Relaxed structures: Fm-3m RbF(100) on P63/m Si3N4(10-10)

6 cells of RbF(100) on 4 of Si3N4(10-10), with [011] along [1-210]; the film is strained by −2.1% and −3.9% in the plane and +1.5% along its normal. The learned potential PET-MAD placed the film on the substrate, for up to three pairs of terminations. DFT then relaxed up to 6 Å on each side of the interface, with the rest of the substrate held and the rest of the film rigid, and the same atoms of each slab alone.

The interface (42 F, 96 N, 42 Rb and 72 Si atoms), relaxed in r2SCAN+rVV10:
252
Lattice="0 7.5971 0 -11.6109 0 0 0 0 51.2" pbc="T T F"
N -9.431 3.792 6.691
N -6.529 3.792 6.691
N -3.626 3.792 6.691
N -0.723 3.792 6.691
N -9.435 6.566 6.809
N -6.533 6.566 6.809
N -3.63 6.566 6.809
N -0.727 6.566 6.809
Si -10.887 7.366 6.871
Si -7.984 7.366 6.871
Si -5.082 7.366 6.871
Si -2.179 7.366 6.871
N -10.886 1.39 6.993
N -7.983 1.39 6.993
N -5.08 1.39 6.993
N -2.178 1.39 6.993
Si -9.434 2.332 7.397
Si -6.531 2.332 7.397
Si -3.629 2.332 7.397
Si -0.726 2.332 7.397
Si -9.433 5.009 7.765
Si -6.53 5.009 7.765
Si -3.628 5.009 7.765
Si -0.725 5.009 7.765
N -10.885 5.274 8.72
N -7.982 5.274 8.72
N -5.079 5.274 8.72
N -2.177 5.274 8.72
N -9.434 2.349 9.154
N -6.531 2.349 9.154
N -3.628 2.349 9.154
N -0.725 2.349 9.154
Si -10.885 2.409 10.097
Si -7.982 2.409 10.097
Si -5.079 2.409 10.097
Si -2.177 2.409 10.097
Si -10.887 5.399 10.457
Si -7.984 5.399 10.457
Si -5.081 5.399 10.457
Si -2.179 5.399 10.457
N -9.436 6.233 10.899
N -6.533 6.233 10.899
N -3.63 6.233 10.899
N -0.728 6.233 10.899
N -10.886 1.015 11.115
N -7.983 1.015 11.115
N -5.08 1.015 11.115
N -2.177 1.015 11.115
N -10.886 3.803 11.121
N -7.983 3.803 11.121
N -5.08 3.803 11.121
N -2.177 3.803 11.121
Si -9.434 0.215 11.608
Si -6.531 0.215 11.608
Si -3.628 0.215 11.608
Si -0.726 0.215 11.608
Si -10.885 3.583 12.844
Si -7.982 3.583 12.844
Si -5.08 3.583 12.844
Si -2.177 3.583 12.844
N -9.434 0 13.322
N -6.531 0 13.322
N -3.628 0 13.322
N -0.726 0 13.322
N -9.434 2.776 13.343
N -6.531 2.776 13.343
N -3.628 2.776 13.343
N -0.726 2.776 13.343
N -10.885 5.169 13.544
N -7.982 5.169 13.544
N -5.08 5.169 13.544
N -2.177 5.169 13.544
Si -9.434 6.005 13.993
Si -6.531 6.005 13.993
Si -3.628 6.005 13.993
Si -0.726 6.005 13.993
Si -9.434 1.377 14.366
Si -6.531 1.377 14.366
Si -3.628 1.377 14.366
Si -0.726 1.377 14.366
N -10.885 1.406 15.314
N -7.982 1.406 15.314
N -5.08 1.406 15.314
N -2.177 1.406 15.314
N -9.434 6.191 15.716
N -6.531 6.191 15.716
N -3.628 6.191 15.716
N -0.726 6.191 15.716
Si -10.885 6.22 16.665
Si -7.982 6.22 16.665
Si -5.08 6.22 16.665
Si -2.177 6.22 16.665
Si -10.885 1.592 17.038
Si -7.982 1.592 17.038
Si -5.08 1.592 17.038
Si -2.177 1.592 17.038
N -9.434 2.428 17.487
N -6.531 2.428 17.487
N -3.628 2.428 17.487
N -0.726 2.428 17.487
N -10.885 0 17.708
N -7.982 0 17.708
N -5.08 0 17.708
N -2.177 0 17.708
N -10.885 4.821 17.688
N -7.982 4.821 17.688
N -5.08 4.821 17.688
N -2.177 4.821 17.688
Si -9.434 4.014 18.187
Si -6.531 4.014 18.187
Si -3.628 4.014 18.187
Si -0.726 4.014 18.187
Si -10.885 7.382 19.423
Si -7.982 7.382 19.423
Si -5.08 7.382 19.423
Si -2.177 7.382 19.423
N -9.434 3.8 19.913
N -6.535 3.799 19.897
N -3.628 3.769 19.934
N -0.722 3.797 19.897
N -9.434 6.574 19.902
N -6.531 6.574 19.902
N -3.628 6.58 19.911
N -0.726 6.574 19.901
N -10.883 1.368 20.132
N -7.984 1.368 20.132
N -5.088 1.36 20.142
N -2.168 1.36 20.143
Si -9.434 2.206 20.601
Si -6.546 2.214 20.586
Si -3.628 2.161 20.582
Si -0.71 2.213 20.587
Si -9.434 5.194 20.949
Si -6.551 5.184 20.932
Si -3.628 5.186 20.926
Si -0.705 5.184 20.93
N -5.087 5.231 21.85
N -2.168 5.232 21.849
N -10.882 5.265 21.893
N -7.987 5.266 21.892
N -9.434 2.373 22.323
N -6.555 2.435 22.297
N -0.701 2.435 22.298
N -3.627 2.101 22.398
Si -10.869 2.558 23.3
Si -7.999 2.556 23.297
Si -5.165 2.635 23.307
Si -2.091 2.635 23.308
Si -3.628 0.506 23.635
Si -5.081 5.383 23.586
Si -2.176 5.385 23.585
Si -10.883 5.322 23.652
Si -7.985 5.323 23.651
N -3.629 6.409 23.849
N -9.434 6.234 24.127
N -6.527 6.252 24.069
N -0.73 6.253 24.068
N -5.099 1.118 24.229
N -2.157 1.118 24.23
N -10.899 1.061 24.312
N -7.967 1.06 24.311
N -10.907 3.83 24.346
N -7.963 3.829 24.342
N -5.023 3.912 24.32
N -2.235 3.913 24.318
Si -9.433 0.244 24.628
Si -6.499 0.241 24.591
Si -0.756 0.242 24.591
F -9.431 0.192 26.321
F -6.325 0.169 26.265
F -0.93 0.167 26.267
Rb -3.618 2.769 26.516
Rb -11.462 2.64 26.809
Rb -7.356 2.668 26.787
Rb -3.606 6.122 26.981
Rb -11.188 5.765 27.35
Rb -7.654 5.787 27.395
F -5.457 4.389 27.698
F -1.767 4.365 27.695
F -9.413 3.886 27.881
F -11.306 6.374 30.128
F -3.611 6.421 30.075
Rb -9.416 0.727 30.244
F -7.524 6.375 30.153
Rb -5.556 0.643 30.326
Rb -1.664 0.64 30.322
Rb -5.495 4.424 30.318
Rb -1.724 4.425 30.314
F -11.395 2.508 30.379
F -7.437 2.509 30.383
F -3.609 2.457 30.402
Rb -9.418 4.384 30.436
F -9.414 0.647 33.145
F -5.544 0.647 33.145
F -1.674 0.647 33.145
Rb -11.349 2.546 33.145
Rb -7.479 2.546 33.145
Rb -3.609 2.546 33.145
F -9.414 4.446 33.145
F -5.544 4.446 33.145
F -1.674 4.446 33.145
Rb -11.349 6.345 33.145
Rb -7.479 6.345 33.145
Rb -3.609 6.345 33.145
Rb -9.414 0.647 35.98
Rb -5.544 0.647 35.98
Rb -1.674 0.647 35.98
F -11.349 2.546 35.98
F -7.479 2.546 35.98
F -3.609 2.546 35.98
Rb -9.414 4.446 35.98
Rb -5.544 4.446 35.98
Rb -1.674 4.446 35.98
F -11.349 6.345 35.98
F -7.479 6.345 35.98
F -3.609 6.345 35.98
F -9.414 0.647 38.815
F -5.544 0.647 38.815
F -1.674 0.647 38.815
Rb -11.349 2.546 38.815
Rb -7.479 2.546 38.815
Rb -3.609 2.546 38.815
F -9.414 4.446 38.815
F -5.544 4.446 38.815
F -1.674 4.446 38.815
Rb -11.349 6.345 38.815
Rb -7.479 6.345 38.815
Rb -3.609 6.345 38.815
Rb -9.406 0.655 41.646
Rb -5.536 0.655 41.646
Rb -1.665 0.655 41.646
Rb -9.406 4.454 41.646
Rb -5.536 4.454 41.646
Rb -1.665 4.454 41.646
F -11.343 2.555 41.68
F -7.473 2.555 41.68
F -3.602 2.555 41.68
F -11.343 6.353 41.68
F -7.473 6.353 41.68
F -3.602 6.353 41.68
F -9.414 0.648 44.43
F -5.544 0.648 44.43
F -1.673 0.648 44.43
F -9.414 4.447 44.43
F -5.544 4.447 44.43
F -1.673 4.447 44.43
Rb -11.349 2.548 44.496
Rb -7.478 2.548 44.496
Rb -3.608 2.548 44.496
Rb -11.349 6.346 44.496
Rb -7.478 6.346 44.496
Rb -3.608 6.346 44.496

The strained slab of Fm-3m RbF(100) alone (42 F and 42 Rb atoms), relaxed in r2SCAN+rVV10:
84
Lattice="0 7.5971 0 -11.6109 0 0 0 0 30.24" pbc="T T F"
Rb -11.349 2.574 6.604
Rb -7.479 2.574 6.604
Rb -3.609 2.574 6.604
Rb -11.349 6.372 6.604
Rb -7.479 6.372 6.604
Rb -3.609 6.372 6.604
F -9.414 0.674 6.67
F -5.544 0.674 6.67
F -1.674 0.674 6.67
F -9.414 4.473 6.67
F -5.544 4.473 6.67
F -1.674 4.473 6.67
F -11.35 2.574 9.425
F -7.479 2.574 9.425
F -3.609 2.574 9.425
F -11.35 6.373 9.425
F -7.479 6.373 9.425
F -3.609 6.373 9.425
Rb -9.414 0.674 9.456
Rb -5.544 0.674 9.456
Rb -1.673 0.674 9.456
Rb -9.414 4.472 9.456
Rb -5.544 4.472 9.456
Rb -1.673 4.472 9.456
F -9.414 0.673 12.285
F -5.543 0.673 12.285
F -1.673 0.673 12.285
Rb -11.349 2.572 12.285
Rb -7.478 2.572 12.285
Rb -3.608 2.572 12.285
F -9.414 4.471 12.285
F -5.543 4.471 12.285
F -1.673 4.471 12.285
Rb -11.349 6.37 12.285
Rb -7.478 6.37 12.285
Rb -3.608 6.37 12.285
Rb -9.414 0.673 15.12
Rb -5.543 0.673 15.12
Rb -1.673 0.673 15.12
F -11.349 2.572 15.12
F -7.478 2.572 15.12
F -3.608 2.572 15.12
Rb -9.414 4.471 15.12
Rb -5.543 4.471 15.12
Rb -1.673 4.471 15.12
F -11.349 6.37 15.12
F -7.478 6.37 15.12
F -3.608 6.37 15.12
F -9.414 0.673 17.955
F -5.543 0.673 17.955
F -1.673 0.673 17.955
Rb -11.349 2.572 17.955
Rb -7.478 2.572 17.955
Rb -3.608 2.572 17.955
F -9.414 4.471 17.955
F -5.543 4.471 17.955
F -1.673 4.471 17.955
Rb -11.349 6.37 17.955
Rb -7.478 6.37 17.955
Rb -3.608 6.37 17.955
Rb -9.405 0.681 20.786
Rb -5.535 0.681 20.786
Rb -1.665 0.681 20.786
F -11.342 2.58 20.82
F -7.472 2.58 20.82
F -3.602 2.58 20.82
Rb -9.405 4.479 20.786
Rb -5.535 4.479 20.786
Rb -1.665 4.479 20.786
F -11.342 6.379 20.82
F -7.472 6.379 20.82
F -3.602 6.379 20.82
F -9.413 0.674 23.57
F -5.543 0.674 23.57
F -1.673 0.674 23.57
Rb -11.348 2.574 23.636
Rb -7.478 2.574 23.636
Rb -3.607 2.574 23.636
F -9.413 4.472 23.57
F -5.543 4.472 23.57
F -1.673 4.472 23.57
Rb -11.348 6.372 23.636
Rb -7.478 6.372 23.636
Rb -3.607 6.372 23.636
